Relaxed surfaces of Ca4PdCu3 (Pm)

Miller indices refer to the conventional cell with roughly a = 7.7 Å, b = 4.2 Å, c = 5.8 Å, beta = 90.2°. A slab's termination, or an adsorbate's site, needn't be the most stable one. Unless it was free, the lattice is the bulk crystal's, which may come from another functional.

A (210) slab (16 Ca, 12 Cu and 4 Pd atoms), relaxed in r2SCAN with the first 16 atoms held:
32
Lattice="5.7574 0 0 0.0415 11.4687 0 0 0 24.7029" pbc="T T F"
Pd 3.589 5.318 10.383
Cu 5.26 11.034 10.362
Ca 5.06 2.674 10.63
Ca 3.661 8.357 10.573
Ca 2.203 0.362 11.244
Ca 0.773 6.072 11.217
Cu 2.251 3.413 11.448
Cu 0.636 9.184 11.488
Pd 3.589 2.161 13.235
Cu 5.26 7.877 13.215
Ca 3.661 5.2 13.426
Ca 5.101 10.986 13.483
Ca 0.773 2.915 14.069
Ca 2.245 8.674 14.097
Cu 2.251 0.257 14.301
Cu 0.636 6.027 14.34
Ca 3.651 0.026 7.767
Cu 5.13 2.701 7.773
Ca 5.005 5.867 7.797
Pd 3.641 8.536 7.786
Ca 2.201 3.512 8.427
Ca 0.776 9.219 8.358
Cu 2.199 6.584 8.608
Cu 0.647 0.858 8.677
Cu 5.196 4.75 16.032
Pd 3.665 10.471 16.052
Ca 3.644 2.056 16.241
Ca 5.124 7.856 16.301
Cu 0.705 2.891 16.915
Ca 2.201 5.517 16.906
Ca 0.832 11.234 16.92
Cu 2.28 8.565 16.974

A (101) slab (12 Ca, 9 Cu and 3 Pd atoms), relaxed in r2SCAN with the first 10 atoms held:
24
Lattice="4.2547 0 0 0 9.5808 0 0 0 28.3322" pbc="T T F"
Ca 2.127 3.651 11.581
Ca 0 0.537 12.131
Ca 0 6.208 13.254
Cu 2.127 8.383 13.479
Cu 0 3.29 13.842
Cu 2.127 4.291 14.509
Pd 0 8.791 14.843
Ca 2.127 1.363 15.076
Ca 2.127 7.085 16.202
Ca 0 3.972 16.751
Ca 0 6.754 7.692
Ca 0 2.753 8.637
Cu 2.127 5 8.861
Cu 0 9.415 9.324
Cu 2.127 0.885 9.853
Pd 0 5.337 10.21
Ca 2.127 7.543 10.491
Ca 0 0.017 17.843
Cu 2.127 2.249 18.063
Cu 0 6.679 18.513
Cu 2.127 7.733 19.032
Pd 0 2.573 19.418
Ca 2.127 4.788 19.763
Ca 2.127 0.922 20.645

A (10-1) slab (12 Ca, 9 Cu and 3 Pd atoms), relaxed in r2SCAN with the first 8 atoms held:
24
Lattice="4.2547 0 0 0 9.6305 0 0 0 27.5986" pbc="T T F"
Ca 2.127 2.05 12.107
Cu 0 9.41 12.397
Cu 2.127 5.028 12.585
Pd 0 3.834 13.361
Cu 2.127 9.052 13.545
Ca 0 6.81 13.87
Ca 0 1.165 15.032
Ca 2.127 4.217 15.492
Ca 2.127 5.609 7.528
Cu 0 3.498 8.002
Cu 2.127 8.451 8.143
Pd 0 7.268 8.814
Ca 0 0.705 9.035
Cu 2.127 2.979 8.999
Ca 0 4.701 10.487
Ca 2.127 7.747 10.896
Ca 2.127 8.229 16.733
Cu 0 5.928 16.925
Cu 2.127 1.564 17.242
Cu 2.127 5.596 18.038
Pd 0 0.332 18.119
Ca 0 3.363 18.406
Ca 0 7.118 19.534
Ca 2.127 0.591 20.034

A (21-1) slab (20 Ca, 15 Cu and 5 Pd atoms), relaxed in r2SCAN with the first 12 atoms held:
40
Lattice="7.1589 0 0 2.135 10.3098 0 0 0 26.5444" pbc="T T F"
Cu 5.143 4.113 11.212
Ca 6.369 1.316 11.379
Ca 3.748 8.938 12.614
Pd 4.954 6.145 12.757
Cu 3.81 0.63 13.003
Ca 7.402 4.403 13.192
Ca 7.32 8.148 13.312
Cu 1.635 1.623 13.507
Cu 2.614 6.392 13.764
Ca 3.84 3.595 13.931
Ca 6.244 0.908 15.166
Pd 2.426 8.424 15.309
Ca 1.654 4.361 7.605
Pd 2.93 1.624 7.914
Ca 7.426 10.125 8.107
Cu 3.832 6.31 8.193
Ca 5.153 3.508 8.302
Cu 1.724 7.353 8.524
Cu 0.49 1.8 8.645
Ca 3.839 9.364 8.816
Ca 6.291 6.658 10.012
Pd 7.472 3.864 10.155
Cu 8.48 8.711 10.459
Ca 2.749 2.108 10.675
Ca 2.689 5.853 10.801
Cu 6.275 9.645 10.932
Cu 1.308 2.908 15.588
Ca 4.874 6.702 15.711
Ca 2.682 0.137 15.848
Cu 6.264 3.85 16.046
Cu 7.25 8.663 16.336
Ca 1.296 5.87 16.531
Ca 3.75 3.188 17.683
Pd 4.943 0.394 17.85
Cu 5.86 5.21 17.978
Ca 2.41 9.023 18.205
Cu 3.751 6.243 18.339
Ca 7.231 2.4 18.411
Cu 2.573 0.61 18.697
Ca 5.971 8.144 18.959

A (10-1) slab (24 Ca, 18 Cu and 6 Pd atoms), relaxed in r2SCAN with the first 18 atoms held:
48
Lattice="4.2547 0 0 0 19.2611 0 0 0 28.81" pbc="T T F"
Ca 2.127 7.683 12.107
Ca 2.127 17.314 12.107
Ca 2.127 2.05 13.318
Ca 2.127 11.681 13.318
Cu 0 9.41 13.608
Cu 0 19.041 13.608
Cu 2.127 5.028 13.797
Cu 2.127 14.658 13.797
Pd 0 3.834 14.572
Pd 0 13.464 14.572
Cu 2.127 9.052 14.757
Cu 2.127 18.682 14.757
Ca 0 6.81 15.082
Ca 0 16.441 15.082
Ca 0 1.165 16.243
Ca 0 10.796 16.243
Ca 2.127 4.217 16.703
Ca 2.127 13.847 16.703
Ca 2.127 11.167 7.725
Ca 2.127 5.644 8.719
Ca 2.127 15.12 8.733
Cu 0 12.801 9.088
Cu 0 3.492 9.182
Cu 2.127 8.565 9.297
Cu 2.127 17.999 9.35
Pd 0 7.307 9.979
Pd 0 16.832 10.025
Ca 0 0.664 10.214
Cu 2.127 2.98 10.181
Cu 2.127 12.527 10.213
Ca 0 10.26 10.553
Ca 0 4.687 11.675
Ca 0 14.28 11.661
Ca 2.127 17.876 17.797
Ca 2.127 8.221 17.964
Cu 0 5.858 18.179
Cu 0 15.616 18.158
Cu 2.127 1.527 18.425
Cu 2.127 11.235 18.476
Pd 0 0.3 19.027
Cu 2.127 5.522 19.286
Pd 0 10.012 19.319
Cu 2.127 15.36 19.269
Ca 0 3.234 19.687
Ca 0 13.086 19.673
Ca 0 17.103 20.613
Ca 0 7.094 20.748
Ca 2.127 10.22 21.242

A (211) slab (20 Ca, 15 Cu and 5 Pd atoms), relaxed in r2SCAN with the first 12 atoms held:
40
Lattice="7.1589 0 0 -2.0682 10.277 0 0 0 26.6464" pbc="T T F"
Cu 4.197 0.98 11.292
Ca 5.333 3.886 11.456
Ca 0.621 6.471 12.63
Cu 1.775 9.372 12.807
Pd 2.886 4.519 13.136
Ca 6.402 0.788 13.3
Ca 4.209 7.256 13.334
Cu 0.546 3.548 13.499
Cu -0.4 8.987 13.852
Ca 2.805 1.615 14.016
Ca 5.252 4.201 15.19
Cu -0.753 7.101 15.367
Ca 0.633 0.697 7.605
Cu 1.795 3.518 7.963
Ca 4.318 5.355 8.201
Ca 4.118 1.574 8.334
Pd 0.783 9.217 8.252
Cu -1.47 8.118 8.455
Cu -0.461 3.236 8.746
Ca 0.671 6.18 8.878
Ca 3.169 8.748 10.003
Cu 6.373 1.343 10.215
Pd 5.411 6.753 10.565
Ca 1.754 3.076 10.773
Ca -0.416 9.538 10.812
Cu 3.044 5.827 10.905
Pd 0.386 2.241 15.734
Ca 1.785 8.779 15.838
Ca 1.697 4.978 15.866
Cu 5.172 1.307 16.018
Cu 4.237 6.744 16.44
Ca -1.828 9.617 16.653
Ca 2.751 1.948 17.75
Cu 3.918 4.852 17.902
Pd 2.788 10.245 18.11
Ca -0.651 6.454 18.298
Ca 6.29 2.665 18.43
Cu 0.564 9.178 18.477
Cu 1.672 4.604 18.712
Ca 2.908 7.435 19.058

A (111) slab (16 Ca, 12 Cu and 4 Pd atoms), relaxed in r2SCAN with the first 14 atoms held:
32
Lattice="7.1589 0 0 2.5621 8.406 0 0 0 26.8985" pbc="T T F"
Ca 3.873 1.506 11.291
Cu 3.877 8.149 11.337
Ca 7.435 2.513 11.721
Ca 2.723 5.333 12.052
Ca 6.311 6.295 12.484
Cu 8.861 8.101 12.45
Pd 4.988 3.628 13.129
Cu 2.647 2.813 13.77
Ca 1.345 0.124 14.421
Cu 8.507 6.767 14.467
Ca 4.906 1.13 14.851
Ca 7.353 3.95 15.182
Ca 3.782 4.912 15.614
Cu 6.332 6.718 15.58
Cu 7.74 5.55 7.555
Ca 6.413 2.896 8.194
Cu 3.912 1.127 8.49
Ca 2.746 3.838 8.664
Ca 5.321 6.754 8.903
Cu 1.644 1.093 9.356
Ca 8.814 7.716 9.394
Pd 7.536 5.034 9.976
Cu 5.16 4.193 10.588
Pd 2.522 2.232 16.31
Cu 7.269 1.413 16.806
Cu 5.992 5.357 17.548
Ca 8.539 7.127 17.574
Ca 4.854 8.133 18.032
Ca 4.894 2.581 18.255
Cu 3.736 5.319 18.428
Ca 1.231 3.476 18.683
Pd 7.037 0.907 19.198

A (010) slab (12 Ca, 9 Cu and 3 Pd atoms), relaxed in r2SCAN with the first 8 atoms held:
24
Lattice="5.7574 0 0 0.0415 7.6889 0 0 0 25.6568" pbc="T T F"
Pd 3.547 0.243 11.765
Ca 0.731 1.367 11.765
Cu 5.219 4.06 11.765
Ca 2.203 5.249 11.765
Ca 3.62 2.422 13.892
Cu 0.594 3.655 13.892
Ca 5.06 6.343 13.892
Cu 2.251 7.446 13.892
Ca 0.724 1.381 7.482
Ca 2.277 5.31 7.507
Pd 3.579 0.268 7.661
Cu 5.157 4.123 7.71
Ca 3.614 2.42 9.641
Cu 0.666 3.647 9.63
Cu 2.196 7.448 9.631
Ca 5.067 6.366 9.659
Ca 0.713 1.355 15.988
Cu 5.151 4.071 16.015
Ca 2.202 5.244 15.975
Pd 3.576 0.243 16.078
Cu 0.685 3.603 17.929
Cu 2.152 7.385 18.034
Ca 3.577 2.42 18.078
Ca 5.057 6.288 18.117

A (101) slab (24 Ca, 18 Cu and 6 Pd atoms), relaxed in r2SCAN with the first 18 atoms held:
48
Lattice="4.2547 0 0 0 19.1616 0 0 0 28.8816" pbc="T T F"
Ca 0 0.537 12.131
Ca 0 10.117 12.131
Ca 0 6.208 13.254
Ca 0 15.789 13.254
Cu 2.127 8.383 13.479
Cu 2.127 17.964 13.479
Cu 0 3.29 13.842
Cu 0 12.871 13.842
Cu 2.127 4.291 14.509
Cu 2.127 13.872 14.509
Pd 0 8.791 14.843
Pd 0 18.372 14.843
Ca 2.127 1.363 15.076
Ca 2.127 10.944 15.076
Ca 2.127 7.085 16.202
Ca 2.127 16.666 16.202
Ca 0 3.972 16.751
Ca 0 13.552 16.751
Ca 0 16.349 7.693
Ca 0 12.406 8.635
Ca 0 2.679 8.661
Cu 2.127 14.602 8.87
Cu 2.127 4.693 9.044
Cu 0 18.951 9.339
Cu 0 9.579 9.388
Cu 2.127 0.835 9.854
Cu 2.127 10.531 9.936
Ca 2.127 7.457 10.194
Pd 0 14.936 10.229
Pd 0 5.255 10.285
Ca 2.127 17.111 10.509
Ca 2.127 3.61 11.621
Ca 2.127 13.22 11.594
Ca 0 9.598 17.806
Ca 0 0.046 17.95
Cu 2.127 11.79 18.044
Cu 2.127 2.296 18.076
Cu 0 6.728 18.497
Cu 0 16.205 18.518
Cu 2.127 7.779 19.007
Cu 2.127 17.236 19.21
Pd 0 2.706 19.409
Pd 0 12.071 19.402
Ca 2.127 4.894 19.737
Ca 2.127 14.256 19.75
Ca 2.127 10.416 20.635
Ca 2.127 1.237 20.819
Ca 0 17.195 21.231

A (102) slab (16 Ca, 12 Cu and 4 Pd atoms), relaxed in r2SCAN with the first 16 atoms held:
32
Lattice="4.2547 0 0 0 16.3914 0 0 0 24.3992" pbc="T T F"
Pd 0 10.192 10.211
Cu 0 14.389 10.4
Ca 0 0.963 10.659
Ca 0 5.03 10.683
Ca 2.127 8.173 11.033
Ca 2.127 12.192 11.041
Cu 2.127 15.161 11.322
Cu 2.127 2.986 11.488
Pd 0 2.993 12.911
Cu 0 7.19 13.1
Ca 0 10.156 13.359
Ca 0 14.223 13.383
Ca 2.127 0.974 13.734
Ca 2.127 4.993 13.741
Cu 2.127 7.962 14.023
Cu 2.127 12.178 14.188
Pd 0 0.996 7.856
Cu 0 5.229 7.888
Ca 0 8.138 7.983
Ca 0 12.094 8.019
Ca 2.127 3.001 8.129
Ca 2.127 15.444 8.335
Cu 2.127 5.998 8.696
Cu 2.127 10.159 8.809
Pd 0 12.2 15.568
Cu 0 16.321 15.73
Ca 0 7.047 16.038
Ca 0 2.889 16.187
Cu 2.127 0.71 16.513
Ca 2.127 10.344 16.453
Ca 2.127 14.178 16.485
Cu 2.127 5.009 16.606

A (11-1) slab (16 Ca, 12 Cu and 4 Pd atoms), relaxed in r2SCAN with the first 14 atoms held:
32
Lattice="7.1589 0 0 -2.4953 8.426 0 0 0 26.7287" pbc="T T F"
Ca 2.771 0.692 11.174
Pd 0.324 2.484 11.287
Ca 3.873 8.125 11.633
Ca -0.882 5.19 11.997
Cu 5.143 2.415 12.322
Ca 2.69 4.225 12.423
Cu 1.315 6.979 12.974
Cu -0.86 7.773 13.755
Ca 0.243 2.091 14.296
Pd 4.954 3.883 14.41
Ca 3.84 1.098 14.756
Ca 3.748 6.589 15.119
Cu 2.614 3.814 15.444
Ca 0.161 5.624 15.545
Cu 4.171 5.049 7.661
Ca 2.812 7.718 8.103
Pd 2.946 1.015 8.405
Ca -0.789 6.779 8.569
Ca 1.71 3.73 8.853
Cu 0.51 0.987 9.21
Ca 5.207 2.791 9.314
Cu 3.87 5.583 9.917
Cu 1.637 6.361 10.595
Cu -1.174 8.373 16.145
Cu 6.252 0.743 16.812
Ca 4.884 3.511 17.404
Pd 2.424 5.305 17.496
Ca 1.278 2.529 17.921
Ca 1.269 7.953 18.128
Cu 0.046 5.261 18.394
Ca 4.735 7.001 18.628
Cu 5.932 1.278 19.065

A (11-2) slab (20 Ca, 15 Cu and 5 Pd atoms), relaxed in r2SCAN with the first 12 atoms held:
40
Lattice="8.7877 0 0 4.0928 9.4238 0 0 0 24.9479" pbc="T T F"
Ca 10.697 5.385 10.576
Ca 7.259 7.758 10.615
Ca 8.723 2.549 12.059
Ca 5.32 4.927 12.06
Pd 2.29 0.68 12.348
Cu 8.351 5.615 12.403
Cu 9.73 7.629 12.524
Cu 2.888 3.159 12.574
Ca 5.226 1.281 12.889
Ca 3.969 8.333 12.85
Ca 10.783 5.497 14.333
Ca 7.38 7.874 14.335
Ca 8.889 6.271 7.506
Ca 5.349 8.451 7.62
Pd 2.144 4.215 8.013
Cu 5.57 1.658 8.133
Cu 2.953 6.6 8.08
Cu 8.282 9.113 8.133
Ca 8.545 2.587 8.346
Ca 5.172 4.704 8.304
Ca 10.813 8.994 9.729
Ca 3.17 1.978 9.754
Pd 4.399 7.136 10.06
Cu 6.27 2.676 10.178
Cu 7.659 4.722 10.217
Cu 0.807 0.244 10.266
Cu 7.711 1.135 14.743
Pd 4.366 3.581 14.675
Cu 10.403 8.52 14.713
Cu 4.865 6.116 14.808
Ca 2.01 1.846 15.147
Ca 7.242 4.263 15.22
Ca 5.433 1.265 16.548
Ca 4.026 8.521 16.654
Cu 8.421 2.145 16.786
Cu 9.815 4.099 16.797
Pd 6.277 6.691 16.77
Cu 7.079 9.05 16.989
Ca 3.989 4.781 17.315
Ca 9.103 6.877 17.449

A (100) slab (16 Ca, 12 Cu and 4 Pd atoms), relaxed in r2SCAN with the first 14 atoms held:
32
Lattice="4.2547 0 0 0 11.5148 0 0 0 30.3979" pbc="T T F"
Ca 2.127 3.661 12.372
Ca 2.127 9.419 12.372
Cu 2.127 0.636 13.605
Cu 2.127 6.393 13.605
Cu 0 5.26 14.01
Cu 0 11.018 14.01
Ca 0 2.245 15.199
Ca 0 8.002 15.199
Ca 2.127 5.101 16.293
Ca 2.127 10.859 16.293
Cu 2.127 2.292 17.396
Cu 2.127 8.05 17.396
Pd 0 3.63 17.882
Pd 0 9.388 17.882
Ca 0 2.169 7.62
Ca 2.127 10.588 8.631
Ca 2.127 5.198 8.733
Cu 2.127 2.275 9.603
Cu 2.127 7.96 9.86
Pd 0 3.672 10.091
Pd 0 9.336 10.208
Ca 0 0.749 11.252
Ca 0 6.545 11.391
Ca 0 0.812 18.976
Ca 0 6.564 18.987
Ca 2.127 9.48 20.012
Ca 2.127 3.652 20.206
Cu 2.127 0.585 21.185
Cu 2.127 6.582 21.289
Cu 0 11.007 21.536
Cu 0 5.493 21.56
Ca 0 8.169 22.681

A (10-2) slab (16 Ca, 12 Cu and 4 Pd atoms), relaxed in r2SCAN with the first 16 atoms held:
32
Lattice="4.2547 0 0 0 16.4496 0 0 0 24.5817" pbc="T T F"
Cu 2.127 3.575 10.201
Cu 2.127 15.892 10.404
Ca 2.127 8.723 10.73
Ca 2.127 12.9 10.776
Ca 0 1.513 11.139
Ca 0 5.665 11.141
Pd 0 14.963 11.482
Cu 0 10.801 11.689
Cu 2.127 10.778 12.892
Cu 2.127 6.646 13.095
Ca 2.127 15.926 13.421
Ca 2.127 3.653 13.468
Ca 0 8.716 13.831
Ca 0 12.868 13.833
Pd 0 5.716 14.173
Cu 0 1.554 14.381
Cu 2.127 8.646 7.888
Cu 2.127 12.829 7.921
Ca 2.127 1.704 8.077
Ca 2.127 5.718 8.093
Ca 0 10.696 8.283
Ca 0 14.888 8.497
Pd 0 7.705 8.865
Cu 0 3.607 9.051
Cu 2.127 1.513 15.529
Cu 2.127 13.92 15.719
Ca 2.127 6.706 16.079
Ca 2.127 10.944 16.365
Ca 0 3.473 16.455
Ca 0 15.897 16.528
Pd 0 12.969 16.637
Cu 0 8.775 16.687

A (112) slab (20 Ca, 15 Cu and 5 Pd atoms), relaxed in r2SCAN with the first 12 atoms held:
40
Lattice="8.7877 0 0 -4.1472 9.4 0 0 0 24.9847" pbc="T T F"
Ca 2.57 0.11 10.634
Ca 5.895 2.453 10.614
Ca 0.424 6.717 12.077
Ca 3.714 9.025 12.07
Cu -1.922 4.891 12.314
Pd 4.925 0.3 12.516
Cu 3.463 2.4 12.454
Cu -2.603 7.21 12.675
Ca 0.51 3.053 12.914
Ca 3.835 5.396 12.894
Ca 2.511 0.26 14.357
Ca 5.801 2.568 14.35
Ca 4.293 1.126 7.499
Ca -0.995 3.206 7.626
Cu 3.514 5.788 7.95
Cu -1.921 8.431 8.016
Cu 1.39 1.257 8.237
Pd 5.007 3.761 8.168
Ca 3.801 8.81 8.311
Ca 0.575 6.713 8.373
Ca 2.449 3.759 9.723
Ca 5.848 6.072 9.754
Cu 0.06 1.948 10.07
Cu 1.37 8.898 10.131
Pd 2.864 6.763 10.211
Cu -0.53 4.315 10.364
Cu 4.794 7.803 14.615
Cu 1.378 5.324 14.668
Cu 8.348 0.769 14.918
Pd 2.874 3.187 14.866
Ca -1.621 6 15.231
Ca 1.817 8.358 15.233
Ca 3.643 5.405 16.587
Cu 6.988 1.463 16.74
Ca 0.457 3.315 16.687
Pd 0.765 6.262 16.88
Cu -0.723 8.284 16.89
Cu 6.171 3.694 16.975
Ca 4.046 1.68 17.412
Ca -3.608 8.921 17.352

A (013) slab (24 Ca, 18 Cu and 6 Pd atoms), relaxed in r2SCAN with the first 20 atoms held:
48
Lattice="7.6891 0 0 -0.0311 14.0025 0 0 0 25.0897" pbc="T T F"
Ca 5.261 2.984 10.582
Ca 6.339 9.997 10.557
Ca 2.442 0.456 11.013
Ca 1.371 7.459 11.009
Cu 7.458 4.909 11.489
Cu 4.057 11.866 11.587
Cu 3.658 9.46 11.747
Pd 0.262 2.42 11.832
Ca 5.261 6.863 12.332
Ca 6.339 13.876 12.306
Ca 2.442 4.335 12.762
Ca 1.371 11.338 12.758
Cu 7.458 8.787 13.239
Cu 4.089 1.742 13.337
Cu 3.658 13.338 13.497
Pd 0.262 6.299 13.581
Ca 6.37 3.751 14.055
Ca 5.261 10.741 14.081
Ca 1.402 1.214 14.508
Ca 2.442 8.213 14.512
Ca 1.32 13.779 7.644
Ca 2.457 6.872 7.653
Cu 7.538 11.047 8.026
Cu 3.935 4.103 8.192
Cu 3.545 1.73 8.489
Pd 0.342 8.61 8.525
Ca 6.219 6.325 8.763
Ca 5.317 13.245 8.789
Ca 1.308 3.532 9.265
Ca 2.454 10.515 9.265
Cu 7.489 0.996 9.806
Cu 4.019 7.954 9.933
Cu 3.623 5.575 10.009
Pd 0.255 12.512 10.017
Cu 7.398 12.692 14.908
Cu 3.729 3.255 15.15
Cu 4.125 5.638 15.055
Pd 0.223 10.227 15.255
Ca 5.22 0.652 15.848
Ca 6.452 7.684 15.829
Ca 1.501 4.955 16.242
Ca 2.325 11.946 16.314
Cu 7.417 2.519 16.646
Cu 4.191 9.481 16.608
Pd 0.133 0.043 16.915
Cu 3.812 7.109 16.874
Ca 5.215 4.389 17.428
Ca 6.436 11.425 17.44
